Relaxed surfaces of Te13Sb6 (R-3m)

Miller indices refer to the conventional cell with roughly a = 4.2 Å, c = 116.2 Å. A slab's termination, or an adsorbate's site, needn't be the most stable one. Unless it was free, the lattice is the bulk crystal's, which may come from another functional.

A (0001) slab (6 Sb and 13 Te atoms), relaxed in r2SCAN+rVV10 with the first 13 atoms held:
19
Lattice="4.2159 0 0 -2.108 3.6511 0 0 0 51.5447" pbc="T T F"
Te 0 0 13.674
Sb 0 2.434 15.412
Te 2.108 1.217 17.412
Sb 0 0 19.446
Te 0 2.434 21.174
Te 2.108 1.217 24.058
Sb 0 0 25.864
Te 0 2.434 27.665
Te 2.108 1.217 30.413
Sb 0 0 32.214
Te 0 2.434 34.02
Te 2.108 1.217 36.904
Sb 0 0 38.632
Te 0 0 7.127
Te 0 2.434 8.927
Te 2.108 1.217 10.746
Te 0 2.434 40.663
Sb 2.108 1.217 42.66
Te 0 0 44.383

A (0001) slab (6 Sb and 13 Te atoms), relaxed in r2SCAN+rVV10 with the first 13 atoms held:
19
Lattice="4.2159 0 0 -2.108 3.6511 0 0 0 51.5468" pbc="T T F"
Te 0 0 13.495
Sb 0 2.434 15.296
Te 2.108 1.217 17.102
Te 0 0 19.986
Sb 0 2.434 21.714
Te 2.108 1.217 23.749
Sb 0 0 25.748
Te 0 2.434 27.487
Te 2.108 1.217 30.373
Te 0 0 32.196
Te 0 2.434 34.02
Te 2.108 1.217 36.906
Sb 0 0 38.644
Te 0 0 7.24
Sb 0 2.434 9.021
Te 2.108 1.217 10.831
Te 0 2.434 40.659
Sb 2.108 1.217 42.666
Te 0 0 44.383
